Relaxed surfaces of BaCeO3 (Pnma)

Miller indices refer to the conventional cell with roughly a = 6.2 Å, b = 8.8 Å, c = 6.3 Å. A slab's termination, or an adsorbate's site, needn't be the most stable one. Unless it was free, the lattice is the bulk crystal's, which may come from another functional.

A (010) slab (8 Ba, 8 Ce and 24 O atoms), relaxed in r2SCAN with the first 20 atoms held:
40
Lattice="6.2389 0 0 0 6.2475 0 0 0 31.5743" pbc="T T F"
O 3.011 0.492 12.3
O 6.13 2.632 12.3
Ba 3.263 3.17 12.3
Ba 0.143 6.202 12.3
O 1.739 4.511 14.124
O 4.859 4.86 14.124
Ce 3.119 0 14.5
Ce 0 3.124 14.5
O 1.38 1.388 14.875
O 4.5 1.736 14.875
Ba 6.096 0.046 16.699
Ba 2.976 3.078 16.699
O 0.109 3.615 16.699
O 3.228 5.756 16.699
O 1.38 1.388 18.524
O 4.5 1.736 18.524
Ce 3.119 0 18.899
Ce 0 3.124 18.899
O 1.739 4.511 19.275
O 4.859 4.86 19.275
O 0.193 3.582 7.978
O 3.312 5.789 7.978
Ba 2.859 3.266 8.057
Ba 5.978 6.105 8.057
O 1.202 1.226 9.743
O 4.322 1.898 9.743
Ce 3.09 0.031 10.072
Ce 6.209 3.093 10.072
O 1.888 4.36 10.349
O 5.007 5.011 10.349
O 3.105 0.403 21.131
O 6.224 2.721 21.131
Ba 3.18 3.153 21.194
Ba 0.06 6.218 21.194
O 1.59 4.685 22.924
O 4.71 4.686 22.924
Ce 3.153 0.034 23.245
Ce 0.034 3.09 23.245
O 4.713 1.549 23.342
O 1.593 1.575 23.342

A (121) slab (16 Ba, 16 Ce and 48 O atoms), relaxed in r2SCAN with the first 32 atoms held:
80
Lattice="8.8292 0 0 -0.0122 12.4653 0 0 0 27.8833" pbc="T T F"
O 8.824 4.602 11.941
Ba 4.542 1.623 12.335
Ba 0.063 1.669 12.289
O 8.81 10.481 12.294
Ce 2.198 4.69 12.383
Ce 6.613 4.69 12.383
Ba 8.683 7.758 12.432
Ce 2.192 10.923 12.383
Ce 6.607 10.923 12.383
Ba 4.334 7.712 12.478
O 4.403 11.365 12.473
O 4.402 4.778 12.826
O 1.927 6.544 13.642
O 6.866 2.865 13.673
O 6.36 9.092 13.679
O 1.78 0.202 13.751
O 7.037 6.052 14.133
O 1.951 3.389 14.21
O 2.445 9.627 14.205
O 6.878 12.175 14.241
O 4.415 1.476 15.057
O 4.402 7.354 15.41
Ba 4.471 11.007 15.405
Ce 2.204 1.563 15.5
Ce 6.619 1.563 15.5
Ba 4.275 4.631 15.548
Ce 2.198 7.796 15.5
Ce 6.613 7.796 15.5
Ba 0.121 10.961 15.451
Ba 8.754 4.585 15.594
O -0.006 8.238 15.589
O 8.823 1.651 15.942
O 2.319 3.499 8.318
O 6.754 5.859 8.359
O 2.151 9.761 8.355
O 6.718 12.103 8.358
O 4.391 7.628 9.045
Ba 4.417 4.797 9.233
O 4.38 1.223 9.34
Ce 6.617 1.425 9.282
Ce 2.217 1.717 9.288
Ba 0.059 4.667 9.299
Ce 6.584 7.661 9.291
Ce 2.22 7.968 9.302
Ba 4.336 10.964 9.335
O 8.804 1.923 9.426
Ba 8.758 10.817 9.417
O 8.803 7.925 9.58
O 6.271 3.353 10.549
O 2.339 5.981 10.491
O 6.377 9.646 10.477
O 1.968 12.225 10.507
O 6.82 0.349 11.193
O 2.437 2.802 11.197
O 6.426 6.581 11.208
O 2.545 9.094 11.158
O 6.38 3.452 16.687
O 1.997 5.905 16.69
O 6.26 9.625 16.725
O 2.379 12.138 16.676
O 2.546 2.901 17.335
O 6.478 0.273 17.392
O 6.837 6.494 17.376
O 2.428 9.073 17.407
O 0.002 10.794 18.303
O 0.013 4.331 18.458
O 4.437 5.031 18.543
Ba 4.469 7.755 18.549
Ba 0.047 7.902 18.467
Ba 4.4 1.457 18.65
Ba 8.758 1.587 18.584
Ce 6.6 4.537 18.595
Ce 2.2 4.829 18.601
Ce 6.585 10.751 18.581
Ce 2.221 11.058 18.592
O 4.414 11.091 18.838
O 2.063 0.395 19.525
O 2.087 6.616 19.525
O 6.654 8.958 19.529
O 6.498 2.755 19.565

A (101) slab (12 Ba, 12 Ce and 36 O atoms), relaxed in r2SCAN with the first 20 atoms held:
60
Lattice="8.7994 0 0 0 8.8292 0 0 0 27.3944" pbc="T T F"
O 2.2 6.89 12.315
O 6.6 2.629 12.468
O 4.775 8.823 12.489
O 8.424 8.823 12.489
Ce 0 2.204 12.739
Ce 4.4 2.204 12.739
Ce 0 6.619 12.739
Ce 4.4 6.619 12.739
O 2.2 1.78 13.009
O 0.375 4.415 12.989
O 4.024 4.415 12.989
O 6.6 6.348 13.163
Ba 6.6 8.754 14.812
O 4.775 1.951 14.942
O 8.424 1.951 14.942
Ba 6.6 4.275 14.877
Ba 2.2 4.542 15.015
O 0.375 6.866 14.95
O 4.024 6.866 14.95
Ba 2.2 0.063 15.08
O 2.2 2.21 8.199
O 6.6 6.725 8.249
Ce 0.032 2.219 8.38
Ce 4.368 2.219 8.38
O 4.444 4.419 8.406
O 8.755 4.419 8.406
Ce 4.411 6.623 8.389
Ce 8.788 6.623 8.389
O 0.05 0.002 8.668
O 4.35 0.002 8.668
O 6.6 2.166 8.698
O 2.2 6.601 8.736
Ba 6.6 4.394 10.359
Ba 6.6 8.772 10.411
Ba 2.2 0.08 10.496
O 0.332 2.387 10.504
O 4.068 2.387 10.504
Ba 2.2 4.482 10.506
O 4.732 6.42 10.504
O 8.467 6.42 10.504
O 2.2 2.605 16.848
O 6.6 7.155 16.918
O 4.896 4.397 17.002
O 8.303 4.397 17.002
Ce 4.429 2.181 17.189
Ce 8.771 2.181 17.189
Ce 0.019 6.612 17.176
Ce 4.381 6.612 17.176
O 2.2 6.053 17.403
O 0.499 8.825 17.393
O 3.901 8.825 17.393
O 6.6 1.801 17.663
Ba 6.6 4.439 19.105
Ba 2.2 4.244 19.232
Ba 6.6 8.475 19.186
Ba 2.2 0.311 19.299
O 0.47 2.344 19.302
O 3.93 2.344 19.302
O 4.854 6.475 19.27
O 8.346 6.475 19.27

A (100) slab (8 Ba, 8 Ce and 24 O atoms), relaxed in r2SCAN:
40
Lattice="6.2475 0 0 0 8.7994 0 0 0 27.9189" pbc="T T F"
O 5.036 0.089 8.367
O 5.036 4.311 8.367
O 2.628 2.2 9.118
Ba 6.105 6.6 9.236
Ce 3.242 0.057 9.304
Ce 3.242 4.343 9.304
Ba 6.246 2.2 9.436
O 3.443 6.6 9.484
O 1.326 4.649 10.544
O 1.326 8.55 10.544
O 4.384 0.347 11.17
O 4.384 4.052 11.17
Ba 3.08 6.6 12.232
O 0.445 2.2 12.308
Ce 0.012 0.014 12.381
Ce 0.012 4.386 12.381
O 5.818 6.6 12.381
Ba 3.14 2.2 12.623
O 1.786 4.715 13.722
O 1.786 8.484 13.722
O 4.91 0.315 14.196
O 4.91 4.084 14.196
Ba 0.017 6.6 15.296
O 2.694 2.2 15.538
Ce 3.136 4.413 15.538
Ce 3.136 8.786 15.538
O 3.569 6.6 15.611
Ba 6.204 2.2 15.687
O 1.26 4.747 16.749
O 1.26 8.452 16.749
O 4.45 0.249 17.375
O 4.45 4.151 17.375
O 0.32 2.2 18.435
Ba 3.122 6.6 18.483
Ce 0.118 4.456 18.614
Ce 0.118 8.743 18.614
Ba 2.981 2.2 18.683
O 5.752 6.6 18.801
O 1.912 4.488 19.552
O 1.912 8.711 19.552
